Relaxed surfaces of MnFe2O4 (Fd-3m)

Miller indices refer to the conventional cell with roughly a = 8.5 Å. A slab's termination, or an adsorbate's site, needn't be the most stable one. Unless it was free, the lattice is the bulk crystal's, which may come from another functional.

A (100) slab with O2H added as an adsorbate (16 Fe, 1 H, 8 Mn and 34 O atoms, net moment 41 μB), relaxed in r2SCAN+U with the first 15 atoms held:
59
Lattice="8.5327 0 0 0 8.5327 0 0 0 22.8127" pbc="T T F"
Mn 1.723 8.11 6.621
O 1.927 2.084 6.873
O 0.175 4.079 6.907
O 6.213 6.581 6.916
O 4.22 8.333 6.865
O 8.388 0.107 6.996
O 2.243 6.25 6.997
O 6.504 1.924 7.119
Fe 8.473 2.182 7.101
Fe 2.103 4.114 7.076
O 4.055 4.369 7.096
Fe 4.31 6.337 7.087
Fe 6.231 8.507 7.09
Mn 7.453 5.319 7.84
Mn 3.352 1.221 8.01
O 2.213 4.33 9.037
O 2.005 8.409 9.016
O 6.453 0.079 9.059
O 8.406 1.997 9.067
Fe 6.394 2.14 9.067
Fe 4.284 4.265 9.078
O 4.138 6.287 9.055
Fe 2.091 6.366 9.098
Fe 8.498 8.486 9.082
O 6.328 4.167 9.177
O 0.07 6.482 9.161
O 4.411 2.26 9.262
Mn 1.029 3.194 10.147
Mn 5.269 7.472 10.199
O 2.034 6.488 11.128
O 0.079 8.459 11.149
O 2.216 2.027 11.215
O 4.366 4.192 11.166
Fe 6.369 4.267 11.182
O 8.416 4.386 11.241
O 6.477 6.271 11.225
Fe 0.007 6.427 11.244
O 4.125 0.124 11.292
Fe 4.259 2.13 11.251
O 6.332 2.217 11.26
Fe 2.148 8.499 11.29
Mn 7.487 1.053 12.316
Mn 3.183 5.347 12.444
O 6.296 8.46 13.1
O 2.252 0.21 13.238
O 4.083 2.113 13.229
Fe 2.036 2.156 13.165
O 0.037 2.269 13.197
Fe 0.057 4.31 13.185
O 8.316 6.253 13.211
Fe 6.355 6.47 13.164
O 6.529 4.373 13.334
O 1.946 4.087 13.414
O 4.452 6.545 13.407
Fe 4.224 8.492 13.442
Mn 5.558 2.937 14.135
O 4.612 0.365 15.343
H 6.448 0.831 15.535
O 5.651 1.377 15.538

A (100) slab with O2H added as an adsorbate (16 Fe, 1 H, 8 Mn and 34 O atoms, net moment 41 μB), relaxed in r2SCAN+U with the first 15 atoms held:
59
Lattice="8.5327 0 0 0 8.5327 0 0 0 22.8127" pbc="T T F"
Mn 1.723 8.11 6.621
O 1.927 2.084 6.873
O 0.175 4.079 6.907
O 6.213 6.581 6.916
O 4.22 8.333 6.865
O 8.388 0.107 6.996
O 2.243 6.25 6.997
O 6.504 1.924 7.119
Fe 8.473 2.182 7.101
Fe 2.103 4.114 7.076
O 4.055 4.369 7.096
Fe 4.31 6.337 7.087
Fe 6.231 8.507 7.09
Mn 7.453 5.319 7.84
Mn 3.352 1.221 8.01
O 2.213 4.329 9.037
O 2.004 8.408 9.015
O 6.452 0.079 9.059
O 8.406 1.997 9.066
Fe 6.394 2.141 9.065
Fe 4.284 4.266 9.078
O 4.137 6.288 9.054
Fe 2.091 6.364 9.099
Fe 8.495 8.486 9.079
O 6.328 4.166 9.176
O 0.069 6.482 9.159
O 4.412 2.26 9.26
Mn 1.028 3.194 10.149
Mn 5.269 7.471 10.201
O 2.034 6.486 11.127
O 0.079 8.459 11.147
O 2.218 2.025 11.211
Fe 4.26 2.13 11.249
O 4.366 4.193 11.165
Fe 6.369 4.266 11.181
O 8.414 4.387 11.24
O 6.478 6.269 11.225
Fe 0.006 6.426 11.245
O 4.126 0.124 11.293
O 6.332 2.217 11.259
Fe 2.147 8.499 11.281
Mn 7.487 1.051 12.313
Mn 3.181 5.344 12.442
O 6.295 8.455 13.101
O 2.25 0.209 13.232
O 4.082 2.118 13.223
Fe 2.04 2.154 13.163
O 0.039 2.267 13.182
Fe 0.054 4.311 13.184
O 8.318 6.253 13.209
Fe 6.355 6.47 13.164
O 6.528 4.373 13.337
O 1.944 4.086 13.414
O 4.453 6.54 13.406
Fe 4.215 8.487 13.438
Mn 5.537 2.956 14.147
O 4.592 0.378 15.335
H 6.448 0.812 15.402
O 5.661 1.362 15.514

A (100) slab with O2H added as an adsorbate (16 Fe, 1 H, 8 Mn and 34 O atoms, net moment 41 μB), relaxed in r2SCAN+U with the first 15 atoms held:
59
Lattice="8.5327 0 0 0 8.5327 0 0 0 22.8127" pbc="T T F"
Mn 1.723 8.11 6.621
O 1.927 2.084 6.873
O 0.175 4.079 6.907
O 6.213 6.581 6.916
O 4.22 8.333 6.865
O 8.388 0.107 6.996
O 2.243 6.25 6.997
O 6.504 1.924 7.119
Fe 8.473 2.182 7.101
Fe 2.103 4.114 7.076
O 4.055 4.369 7.096
Fe 4.31 6.337 7.087
Fe 6.231 8.507 7.09
Mn 7.453 5.319 7.84
Mn 3.352 1.221 8.01
O 2.212 4.33 9.037
O 2.007 8.408 9.014
O 6.453 0.079 9.059
O 8.406 1.997 9.066
Fe 6.393 2.142 9.064
Fe 4.283 4.265 9.078
O 4.137 6.288 9.054
Fe 2.091 6.364 9.098
Fe 8.497 8.485 9.078
O 6.327 4.168 9.175
O 0.07 6.482 9.158
O 4.412 2.26 9.26
Mn 1.029 3.194 10.149
Mn 5.268 7.47 10.2
O 2.036 6.488 11.127
O 0.085 8.457 11.146
O 2.22 2.022 11.208
O 4.365 4.196 11.161
Fe 6.368 4.268 11.182
O 8.411 4.387 11.238
O 6.478 6.273 11.226
Fe 0.007 6.425 11.246
O 4.132 0.124 11.299
Fe 4.261 2.132 11.252
O 6.331 2.218 11.254
Fe 2.152 8.499 11.283
Mn 7.489 1.057 12.292
Mn 3.18 5.346 12.443
O 6.312 8.454 13.123
O 2.253 0.211 13.234
O 4.079 2.132 13.219
Fe 2.041 2.158 13.163
O 0.041 2.27 13.165
Fe 0.049 4.308 13.184
O 8.319 6.248 13.207
Fe 6.356 6.464 13.166
O 6.521 4.375 13.335
O 1.94 4.088 13.413
O 4.455 6.542 13.407
Fe 4.211 8.488 13.445
Mn 5.506 2.986 14.181
H 6.468 0.739 14.933
O 4.639 0.421 15.317
O 5.812 1.295 15.398

A (100) slab with O2H added as an adsorbate (16 Fe, 1 H, 8 Mn and 34 O atoms, net moment 39 μB), relaxed in r2SCAN+U with the first 15 atoms held:
59
Lattice="8.5327 0 0 0 8.5327 0 0 0 22.8127" pbc="T T F"
Mn 1.723 8.11 6.621
O 1.927 2.084 6.873
O 0.175 4.079 6.907
O 6.213 6.581 6.916
O 4.22 8.333 6.865
O 8.388 0.107 6.996
O 2.243 6.25 6.997
O 6.504 1.924 7.119
Fe 8.473 2.182 7.101
Fe 2.103 4.114 7.076
O 4.055 4.369 7.096
Fe 4.31 6.337 7.087
Fe 6.231 8.507 7.09
Mn 7.453 5.319 7.84
Mn 3.352 1.221 8.01
O 2.216 4.332 9.04
O 2.024 8.41 9.035
O 6.447 0.07 9.061
O 8.409 1.99 9.064
Fe 6.396 2.142 9.084
Fe 4.294 4.268 9.07
O 4.143 6.293 9.058
Fe 2.097 6.357 9.102
Fe 8.487 8.468 9.078
O 6.333 4.181 9.176
O 0.08 6.456 9.163
O 4.401 2.263 9.256
Mn 1.021 3.198 10.14
Mn 5.275 7.466 10.224
O 4.373 4.205 11.146
O 2.051 6.499 11.138
O 0.111 8.42 11.093
Fe 2.145 0 11.223
O 2.211 2.036 11.199
Fe 4.273 2.14 11.239
O 6.312 2.237 11.211
Fe 6.372 4.257 11.187
O 8.413 4.355 11.28
O 6.488 6.286 11.287
Fe 0.018 6.411 11.261
O 4.142 0.125 11.355
Mn 7.538 1.018 12.336
Mn 3.208 5.338 12.393
O 2.213 0.34 13.229
Fe 2.061 2.18 13.203
O 3.968 2.217 13.208
Fe 0.032 4.276 13.227
O 8.352 6.206 13.239
Fe 6.374 6.478 13.235
O 0.225 2.266 13.378
O 1.985 4.028 13.364
O 6.53 4.329 13.384
O 4.43 6.51 13.433
O 6.277 8.416 13.399
Fe 4.218 8.437 13.478
Mn 5.423 3.006 14.247
H 6.236 0.687 14.815
O 4.416 0.56 15.325
O 5.684 1.292 15.406

A (100) slab with OH added as an adsorbate (16 Fe, 1 H, 8 Mn and 33 O atoms, net moment 39 μB), relaxed in r2SCAN+U with the first 15 atoms held:
58
Lattice="8.5327 0 0 0 8.5327 0 0 0 22.8127" pbc="T T F"
Mn 1.723 8.11 6.621
O 1.927 2.084 6.873
O 0.175 4.079 6.907
O 6.213 6.581 6.916
O 4.22 8.333 6.865
O 8.388 0.107 6.996
O 2.243 6.25 6.997
O 6.504 1.924 7.119
Fe 8.473 2.182 7.101
Fe 2.103 4.114 7.076
O 4.055 4.369 7.096
Fe 4.31 6.337 7.087
Fe 6.231 8.507 7.09
Mn 7.453 5.319 7.84
Mn 3.352 1.221 8.01
O 2.201 4.308 9.05
O 6.465 0.075 9.053
O 8.435 1.995 9.075
Fe 6.405 2.162 9.106
Fe 4.289 4.262 9.066
Fe 2.101 6.324 9.097
O 4.133 6.288 9.053
O 2.028 8.424 9.053
Fe 8.469 8.499 9.12
O 6.315 4.205 9.164
O 0.081 6.469 9.158
O 4.38 2.269 9.259
Mn 1.059 3.146 10.229
Mn 5.313 7.448 10.165
Fe 2.155 -0.001 11.116
O 6.29 2.269 11.123
O 2.072 6.473 11.135
Fe 4.278 2.202 11.249
O 4.342 4.221 11.166
Fe 6.363 4.28 11.197
Fe 0.039 6.367 11.197
O 0.166 8.375 11.153
O 4.14 0.091 11.256
O 8.427 4.379 11.262
O 6.493 6.313 11.296
O 2.266 2.056 11.422
Mn 3.219 5.335 12.474
O 2.206 0.188 13.21
O 4.549 1.893 13.225
Mn 6.461 2.068 13.232
O 6.559 4.034 13.225
Fe 0.01 4.17 13.209
Fe 6.38 6.666 13.199
Fe 4.173 8.51 13.223
Mn 0.093 0.035 13.278
O 8.295 6.317 13.285
O 8.336 2.148 13.428
Fe 2.144 2.173 13.371
O 1.903 4.07 13.367
O 4.494 6.627 13.421
O 6.476 0.06 13.458
O 2.26 2.032 15.154
H 2.354 2.918 15.523

A (100) slab with OH added as an adsorbate (16 Fe, 1 H, 8 Mn and 33 O atoms, net moment 39 μB), relaxed in r2SCAN+U with the first 15 atoms held:
58
Lattice="8.5327 0 0 0 8.5327 0 0 0 22.8127" pbc="T T F"
Mn 1.723 8.11 6.621
O 1.927 2.084 6.873
O 0.175 4.079 6.907
O 6.213 6.581 6.916
O 4.22 8.333 6.865
O 8.388 0.107 6.996
O 2.243 6.25 6.997
O 6.504 1.924 7.119
Fe 8.473 2.182 7.101
Fe 2.103 4.114 7.076
O 4.055 4.369 7.096
Fe 4.31 6.337 7.087
Fe 6.231 8.507 7.09
Mn 7.453 5.319 7.84
Mn 3.352 1.221 8.01
O 2.209 4.307 9.047
O 2.019 8.428 9.028
O 6.456 0.075 9.058
O 8.423 1.991 9.076
Fe 6.394 2.149 9.12
Fe 4.285 4.251 9.069
Fe 2.117 6.333 9.082
O 4.147 6.283 9.053
O 0.083 6.468 9.12
Fe 8.462 8.5 9.109
O 6.315 4.196 9.168
O 4.385 2.259 9.278
Mn 1.072 3.127 10.214
Mn 5.314 7.445 10.187
Fe 2.13 0.052 11.087
Fe 0.039 6.345 11.122
O 2.07 6.484 11.085
O 0.15 8.36 11.145
O 6.276 2.288 11.185
O 4.352 4.22 11.195
Fe 6.378 4.274 11.182
O 8.437 4.362 11.217
O 4.127 0.071 11.272
Fe 4.244 2.196 11.297
O 6.514 6.305 11.284
O 2.263 2.038 11.363
Mn 3.19 5.388 12.412
O 2.125 0.128 13.204
Mn 6.493 1.951 13.231
Fe 0.041 4.272 13.211
O 8.444 6.19 13.228
Fe 6.379 6.479 13.229
Fe 4.078 8.457 13.229
O 4.382 1.828 13.282
O 1.863 4.175 13.348
O 6.693 4.343 13.267
Mn 0.143 8.346 13.306
O 4.47 6.605 13.41
Fe 2.096 2.197 13.544
O 8.519 2.437 13.47
O 6.671 8.363 13.553
O 2.265 1.915 15.365
H 2.074 2.676 15.921

A (100) slab with OH added as an adsorbate (16 Fe, 1 H, 8 Mn and 33 O atoms, net moment 41 μB), relaxed in r2SCAN+U with the first 15 atoms held:
58
Lattice="8.5327 0 0 0 8.5327 0 0 0 22.8127" pbc="T T F"
Mn 1.723 8.11 6.621
O 1.927 2.084 6.873
O 0.175 4.079 6.907
O 6.213 6.581 6.916
O 4.22 8.333 6.865
O 8.388 0.107 6.996
O 2.243 6.25 6.997
O 6.504 1.924 7.119
Fe 8.473 2.182 7.101
Fe 2.103 4.114 7.076
O 4.055 4.369 7.096
Fe 4.31 6.337 7.087
Fe 6.231 8.507 7.09
Mn 7.453 5.319 7.84
Mn 3.352 1.221 8.01
O 2.026 8.419 9.037
O 6.459 0.072 9.053
O 8.438 2 9.075
Fe 6.401 2.16 9.11
O 2.202 4.305 9.05
Fe 4.287 4.256 9.073
Fe 2.11 6.324 9.09
O 4.137 6.286 9.056
O 0.076 6.469 9.131
Fe 8.467 8.51 9.107
O 6.313 4.205 9.172
O 4.382 2.265 9.272
Mn 1.07 3.139 10.243
Mn 5.297 7.46 10.177
Fe 2.153 0.019 11.1
O 6.31 2.26 11.119
Fe 0.022 6.373 11.128
O 2.054 6.461 11.11
O 0.147 8.362 11.132
O 4.349 4.22 11.195
Fe 6.36 4.26 11.205
O 4.134 0.087 11.293
Fe 4.271 2.19 11.279
O 8.428 4.395 11.259
O 6.478 6.308 11.3
O 2.277 2.044 11.402
Mn 3.204 5.37 12.47
O 2.139 0.083 13.154
O 4.643 1.867 13.234
Mn 6.548 2.017 13.222
O 6.621 3.946 13.239
Fe 0.001 4.321 13.215
Fe 6.339 6.742 13.178
Fe 4.064 0.021 13.293
O 8.261 6.311 13.301
Mn 0.13 8.442 13.286
O 1.888 4.142 13.389
O 4.475 6.675 13.448
O 6.59 0.074 13.486
O 8.484 2.092 13.46
Fe 1.915 2.212 13.481
O 2.56 1.74 15.167
H 2.936 2.469 15.669

A (100) slab with OH added as an adsorbate (16 Fe, 1 H, 8 Mn and 33 O atoms, net moment 41 μB), relaxed in r2SCAN+U with the first 15 atoms held:
58
Lattice="8.5327 0 0 0 8.5327 0 0 0 22.8127" pbc="T T F"
Mn 1.723 8.11 6.621
O 1.927 2.084 6.873
O 0.175 4.079 6.907
O 6.213 6.581 6.916
O 4.22 8.333 6.865
O 8.388 0.107 6.996
O 2.243 6.25 6.997
O 6.504 1.924 7.119
Fe 8.473 2.182 7.101
Fe 2.103 4.114 7.076
O 4.055 4.369 7.096
Fe 4.31 6.337 7.087
Fe 6.231 8.507 7.09
Mn 7.453 5.319 7.84
Mn 3.352 1.221 8.01
O 2.203 4.31 9.049
O 2.025 8.416 9.042
O 6.469 0.075 9.054
O 8.433 1.995 9.078
Fe 6.414 2.156 9.112
Fe 4.29 4.266 9.059
Fe 2.101 6.33 9.103
O 4.138 6.287 9.052
Fe 8.476 8.495 9.12
O 4.398 2.272 9.234
O 6.323 4.201 9.173
O 0.077 6.465 9.164
Mn 1.068 3.14 10.232
Mn 5.326 7.436 10.16
Fe 2.153 0.042 11.127
O 2.067 6.473 11.132
Fe 4.243 2.197 11.205
O 6.263 2.264 11.152
O 4.338 4.221 11.163
Fe 6.356 4.269 11.196
Fe 0.047 6.365 11.205
O 0.162 8.376 11.157
O 4.158 0.078 11.254
O 2.285 2.03 11.332
O 8.429 4.366 11.279
O 6.496 6.3 11.301
Mn 3.189 5.337 12.456
O 2.226 0.183 13.218
O 6.567 4.029 13.247
Fe 0.019 4.111 13.209
Fe 6.384 6.643 13.202
Fe 4.21 8.457 13.199
Mn 0.12 0.042 13.271
O 4.422 1.933 13.254
Mn 6.42 2.081 13.258
O 8.29 6.363 13.289
O 1.923 4.062 13.381
O 4.495 6.578 13.416
O 6.361 0.079 13.456
O 8.297 2.124 13.471
Fe 2.405 2.206 13.594
O 2.31 1.905 15.412
H 2.246 2.678 15.98

A (100) slab with OH added as an adsorbate (16 Fe, 1 H, 8 Mn and 33 O atoms, net moment 41 μB), relaxed in r2SCAN+U with the first 15 atoms held:
58
Lattice="8.5327 0 0 0 8.5327 0 0 0 22.8127" pbc="T T F"
Mn 1.723 8.11 6.621
O 1.927 2.084 6.873
O 0.175 4.079 6.907
O 6.213 6.581 6.916
O 4.22 8.333 6.865
O 8.388 0.107 6.996
O 2.243 6.25 6.997
O 6.504 1.924 7.119
Fe 8.473 2.182 7.101
Fe 2.103 4.114 7.076
O 4.055 4.369 7.096
Fe 4.31 6.337 7.087
Fe 6.231 8.507 7.09
Mn 7.453 5.319 7.84
Mn 3.352 1.221 8.01
O 2.02 8.421 9.008
O 6.449 0.077 9.057
O 8.427 2.009 9.076
Fe 6.396 2.155 9.127
Fe 4.287 4.241 9.08
O 2.207 4.295 9.051
Fe 2.122 6.319 9.078
O 4.148 6.275 9.055
O 0.081 6.474 9.089
Fe 8.46 8.517 9.078
O 6.318 4.198 9.184
O 4.388 2.25 9.295
Mn 1.072 3.13 10.249
Mn 5.305 7.448 10.192
Fe 2.115 0.036 11.055
Fe 0.015 6.4 11.061
O 2.052 6.459 11.072
O 0.126 8.382 11.082
O 6.301 2.294 11.195
O 4.355 4.202 11.218
Fe 6.377 4.264 11.214
O 4.095 0.048 11.275
Fe 4.256 2.167 11.327
O 8.457 4.404 11.267
O 6.499 6.295 11.29
O 2.267 2.023 11.393
Mn 3.174 5.343 12.442
O 2.024 0.015 13.137
Fe 0.089 4.526 13.206
Fe 6.355 6.454 13.231
O 8.472 6.461 13.202
Fe 3.959 8.443 13.248
O 4.48 1.737 13.276
Mn 6.517 1.979 13.26
O 6.713 4.354 13.327
Mn 0.07 8.424 13.287
O 1.89 4.088 13.405
O 4.451 6.621 13.427
O 0.019 1.78 13.484
Fe 1.945 2.135 13.54
O 6.745 8.337 13.554
O 2.415 1.729 15.291
H 3.042 2.328 15.707

A (100) slab with OH added as an adsorbate (16 Fe, 1 H, 8 Mn and 33 O atoms, net moment 29 μB), relaxed in r2SCAN+U with the first 15 atoms held:
58
Lattice="8.5327 0 0 0 8.5327 0 0 0 22.8127" pbc="T T F"
Mn 1.723 8.11 6.621
O 1.927 2.084 6.873
O 0.175 4.079 6.907
O 6.213 6.581 6.916
O 4.22 8.333 6.865
O 8.388 0.107 6.996
O 2.243 6.25 6.997
O 6.504 1.924 7.119
Fe 8.473 2.182 7.101
Fe 2.103 4.114 7.076
O 4.055 4.369 7.096
Fe 4.31 6.337 7.087
Fe 6.231 8.507 7.09
Mn 7.453 5.319 7.84
Mn 3.352 1.221 8.01
O 2.204 4.306 9.048
O 2.029 8.401 9.024
O 6.47 0.079 9.051
O 8.423 1.998 9.074
Fe 6.396 2.147 9.112
Fe 4.272 4.255 9.053
Fe 2.107 6.34 9.076
O 4.141 6.276 9.053
O 0.091 6.463 9.135
Fe 8.49 8.5 9.119
O 6.297 4.2 9.159
O 4.384 2.277 9.265
Mn 1.065 3.128 10.228
Mn 5.329 7.441 10.159
O 2.088 6.441 11.127
O 0.171 8.357 11.137
Fe 2.184 0.016 11.168
O 4.174 0.102 11.237
O 6.261 2.295 11.171
O 4.317 4.231 11.248
Fe 6.379 4.266 11.165
O 8.41 4.357 11.236
Fe 0.042 6.342 11.163
O 6.518 6.287 11.235
O 2.269 2.001 11.302
Fe 4.232 2.177 11.272
Mn 3.162 5.344 12.381
O 1.943 4.169 13.105
O 2.239 0.098 13.18
Mn 6.454 2.072 13.239
Fe 0.034 4.239 13.163
O 6.651 4.322 13.239
O 8.378 6.288 13.209
Fe 6.366 6.389 13.169
O 4.387 6.543 13.159
Fe 4.283 8.446 13.173
Mn 0.054 8.517 13.218
O 4.33 1.807 13.256
O 0.035 2.249 13.404
Fe 2.121 2.153 13.485
O 6.303 8.37 13.465
O 2.232 2.252 15.328
H 3.119 2.215 15.699

A (100) slab with OH added as an adsorbate (16 Fe, 1 H, 8 Mn and 33 O atoms, net moment 41 μB), relaxed in r2SCAN+U with the first 15 atoms held:
58
Lattice="8.5327 0 0 0 8.5327 0 0 0 22.8127" pbc="T T F"
Mn 1.723 8.11 6.621
O 1.927 2.084 6.873
O 0.175 4.079 6.907
O 6.213 6.581 6.916
O 4.22 8.333 6.865
O 8.388 0.107 6.996
O 2.243 6.25 6.997
O 6.504 1.924 7.119
Fe 8.473 2.182 7.101
Fe 2.103 4.114 7.076
O 4.055 4.369 7.096
Fe 4.31 6.337 7.087
Fe 6.231 8.507 7.09
Mn 7.453 5.319 7.84
Mn 3.352 1.221 8.01
O 2.021 8.42 9.008
O 6.449 0.077 9.057
O 8.427 2.008 9.076
Fe 6.396 2.155 9.126
Fe 4.287 4.242 9.08
O 2.207 4.294 9.05
Fe 2.122 6.319 9.077
O 4.148 6.275 9.056
O 0.08 6.473 9.088
Fe 8.46 8.517 9.078
O 6.318 4.198 9.184
O 4.387 2.25 9.296
Mn 1.073 3.13 10.249
Mn 5.303 7.45 10.194
Fe 2.116 0.033 11.055
Fe 0.014 6.399 11.06
O 2.053 6.457 11.07
O 0.126 8.382 11.081
O 6.3 2.294 11.195
O 4.355 4.203 11.217
Fe 6.377 4.264 11.214
O 4.095 0.05 11.281
Fe 4.254 2.168 11.327
O 8.457 4.404 11.266
O 6.498 6.295 11.288
O 2.266 2.023 11.394
Mn 3.173 5.345 12.443
O 2.02 0 13.128
Fe 0.091 4.525 13.205
Fe 6.356 6.456 13.229
O 8.471 6.461 13.199
O 4.477 1.741 13.277
Mn 6.52 1.978 13.258
O 6.714 4.355 13.326
Mn 0.073 8.422 13.286
Fe 3.954 8.447 13.258
O 1.889 4.089 13.41
O 4.451 6.626 13.427
O 0.03 1.779 13.494
Fe 1.953 2.135 13.539
O 6.748 8.339 13.552
O 2.457 1.701 15.277
H 3.117 2.282 15.662

A (100) slab with OH added as an adsorbate (16 Fe, 1 H, 8 Mn and 33 O atoms, net moment 41 μB), relaxed in r2SCAN+U with the first 15 atoms held:
58
Lattice="8.5327 0 0 0 8.5327 0 0 0 22.8127" pbc="T T F"
Mn 1.723 8.11 6.621
O 1.927 2.084 6.873
O 0.175 4.079 6.907
O 6.213 6.581 6.916
O 4.22 8.333 6.865
O 8.388 0.107 6.996
O 2.243 6.25 6.997
O 6.504 1.924 7.119
Fe 8.473 2.182 7.101
Fe 2.103 4.114 7.076
O 4.055 4.369 7.096
Fe 4.31 6.337 7.087
Fe 6.231 8.507 7.09
Mn 7.453 5.319 7.84
Mn 3.352 1.221 8.01
O 2.204 4.302 9.049
O 2.023 8.414 9.033
O 6.448 0.073 9.055
O 8.44 2.002 9.072
Fe 6.402 2.166 9.104
Fe 4.288 4.264 9.08
Fe 2.106 6.32 9.084
O 4.136 6.293 9.06
O 0.071 6.464 9.126
Fe 8.46 8.51 9.106
O 6.314 4.212 9.176
O 4.38 2.269 9.275
Mn 1.066 3.144 10.236
Mn 5.27 7.488 10.203
O 6.336 2.268 11.106
Fe 0.005 6.378 11.116
O 2.046 6.443 11.105
O 0.128 8.357 11.113
Fe 2.168 8.525 11.091
O 4.353 4.225 11.205
Fe 6.361 4.266 11.212
O 4.12 0.111 11.344
Fe 4.289 2.177 11.279
O 8.44 4.401 11.276
O 6.457 6.315 11.31
O 2.266 2.056 11.421
Mn 3.202 5.376 12.488
O 2.051 0.018 13.082
O 4.711 1.928 13.2
Mn 6.578 2.017 13.206
O 6.653 3.942 13.245
Fe 0.012 4.358 13.232
Fe 6.284 6.781 13.179
O 8.227 6.312 13.315
Mn 0.087 8.414 13.267
Fe 3.957 0.108 13.449
Fe 1.895 2.174 13.414
O 1.905 4.1 13.438
O 6.594 0.087 13.512
O 8.515 2.063 13.52
O 4.426 6.741 13.493
O 2.926 1.373 14.913
H 3.541 2.016 15.281

A (100) slab (16 Fe, 8 Mn and 32 O atoms, net moment 40 μB), relaxed in r2SCAN+U with the first 15 atoms held:
56
Lattice="8.5327 0 0 0 8.5327 0 0 0 22.8127" pbc="T T F"
Mn 1.723 8.11 6.621
O 1.927 2.084 6.873
O 0.175 4.079 6.907
O 6.213 6.581 6.916
O 4.22 8.333 6.865
O 8.388 0.107 6.996
O 2.243 6.25 6.997
O 6.504 1.924 7.119
Fe 8.473 2.182 7.101
Fe 2.103 4.114 7.076
O 4.055 4.369 7.096
Fe 4.31 6.337 7.087
Fe 6.231 8.507 7.09
Mn 7.453 5.319 7.84
Mn 3.352 1.221 8.01
O 2.209 4.305 9.045
O 2.018 8.408 8.996
O 6.45 0.074 9.058
O 8.418 2.002 9.072
Fe 6.395 2.154 9.129
Fe 4.292 4.241 9.081
Fe 2.12 6.318 9.078
O 4.148 6.273 9.055
O 0.077 6.47 9.103
Fe 8.457 8.512 9.08
O 6.325 4.198 9.196
O 4.403 2.252 9.282
Mn 1.045 3.156 10.211
Mn 5.313 7.438 10.189
Fe 2.113 0.022 11.036
Fe 0.014 6.404 11.082
O 2.056 6.466 11.081
O 0.132 8.39 11.093
O 2.284 2.001 11.23
O 6.291 2.292 11.217
O 4.35 4.2 11.223
Fe 6.377 4.26 11.229
O 4.103 0.044 11.269
Fe 4.254 2.166 11.324
O 8.464 4.405 11.292
O 6.499 6.29 11.295
Mn 3.168 5.335 12.461
O 2.026 0.082 13.183
Fe 0.091 4.534 13.232
Fe 6.348 6.448 13.237
O 8.47 6.476 13.209
Fe 3.965 8.431 13.213
O 4.412 1.74 13.316
Mn 6.478 1.992 13.302
Fe 1.928 2.186 13.3
O 6.705 4.37 13.342
Mn 0.047 8.451 13.314
O 4.439 6.615 13.437
O 1.884 4.133 13.493
O 8.492 1.769 13.628
O 6.712 8.329 13.562

A (100) slab with O added as an adsorbate (16 Fe, 8 Mn and 33 O atoms, net moment 38 μB), relaxed in r2SCAN+U with the first 15 atoms held:
57
Lattice="8.5327 0 0 0 8.5327 0 0 0 22.8127" pbc="T T F"
Mn 1.723 8.11 6.621
O 1.927 2.084 6.873
O 0.175 4.079 6.907
O 6.213 6.581 6.916
O 4.22 8.333 6.865
O 8.388 0.107 6.996
O 2.243 6.25 6.997
O 6.504 1.924 7.119
Fe 8.473 2.182 7.101
Fe 2.103 4.114 7.076
O 4.055 4.369 7.096
Fe 4.31 6.337 7.087
Fe 6.231 8.507 7.09
Mn 7.453 5.319 7.84
Mn 3.352 1.221 8.01
O 2.216 4.313 9.044
O 2.018 8.408 9.003
Fe 8.493 8.465 9.047
O 6.454 0.085 9.057
O 8.407 2 9.076
Fe 6.404 2.147 9.094
Fe 4.292 4.261 9.066
Fe 2.094 6.346 9.107
O 4.142 6.277 9.051
O 0.078 6.457 9.142
O 6.329 4.175 9.192
O 4.413 2.257 9.265
Mn 1.043 3.178 10.199
Mn 5.296 7.444 10.17
O 0.108 8.405 11.046
O 2.054 6.499 11.126
Fe 2.105 0.03 11.202
O 4.13 0.105 11.245
Fe 4.186 2.181 11.238
O 4.366 4.202 11.165
Fe 6.381 4.292 11.207
O 8.407 4.389 11.244
Fe 0.026 6.404 11.244
O 2.218 2.028 11.293
O 6.482 6.326 11.304
O 6.279 2.257 11.352
Mn 7.608 0.93 12.337
Mn 3.207 5.338 12.422
O 2.218 0.24 13.183
Fe 0.1 4.288 13.202
O 8.344 6.26 13.222
Fe 4.194 8.43 13.207
O 4.032 1.995 13.271
O 0.192 2.284 13.319
O 1.995 4.021 13.311
Fe 6.401 6.537 13.259
O 6.167 0.035 13.44
O 6.584 4.35 13.354
O 4.457 6.549 13.398
Fe 2.059 2.118 13.466
Mn 5.809 2.625 13.716
O 2.131 2.049 15.08

A (100) slab with O added as an adsorbate (16 Fe, 8 Mn and 33 O atoms, net moment 36 μB), relaxed in r2SCAN+U with the first 15 atoms held:
57
Lattice="8.5327 0 0 0 8.5327 0 0 0 22.8127" pbc="T T F"
Mn 1.723 8.11 6.621
O 1.927 2.084 6.873
O 0.175 4.079 6.907
O 6.213 6.581 6.916
O 4.22 8.333 6.865
O 8.388 0.107 6.996
O 2.243 6.25 6.997
O 6.504 1.924 7.119
Fe 8.473 2.182 7.101
Fe 2.103 4.114 7.076
O 4.055 4.369 7.096
Fe 4.31 6.337 7.087
Fe 6.231 8.507 7.09
Mn 7.453 5.319 7.84
Mn 3.352 1.221 8.01
O 2.206 4.309 9.047
O 4.133 6.279 9.049
O 2.027 8.417 9.043
O 6.469 0.088 9.053
O 8.426 2 9.08
Fe 6.411 2.159 9.097
Fe 4.288 4.261 9.06
Fe 2.093 6.347 9.109
Fe 8.501 8.468 9.065
O 6.317 4.186 9.177
O 0.086 6.457 9.155
O 4.395 2.258 9.26
Mn 5.299 7.449 10.146
Mn 1.061 3.166 10.216
O 4.332 4.191 11.134
O 2.056 6.486 11.142
O 0.137 8.407 11.084
O 4.138 0.122 11.219
Fe 4.257 2.176 11.228
O 6.286 2.242 11.244
Fe 6.35 4.308 11.206
Fe 2.125 8.522 11.247
O 8.396 4.345 11.269
O 6.506 6.341 11.256
Fe 0.028 6.379 11.265
O 2.206 2.033 11.436
Mn 7.596 0.95 12.323
Mn 3.187 5.294 12.431
O 2.335 0.216 13.217
Fe 0.013 4.236 13.23
O 8.342 6.196 13.239
Fe 6.378 6.487 13.225
Fe 4.276 8.408 13.183
O 4.163 2.044 13.277
O 1.958 3.939 13.313
O 6.371 4.479 13.252
Fe 2.272 2.135 13.416
O 4.414 6.536 13.359
O 6.199 8.5 13.412
O 8.058 2.433 13.601
Mn 6.023 2.619 13.839
O 2.132 1.76 15.033
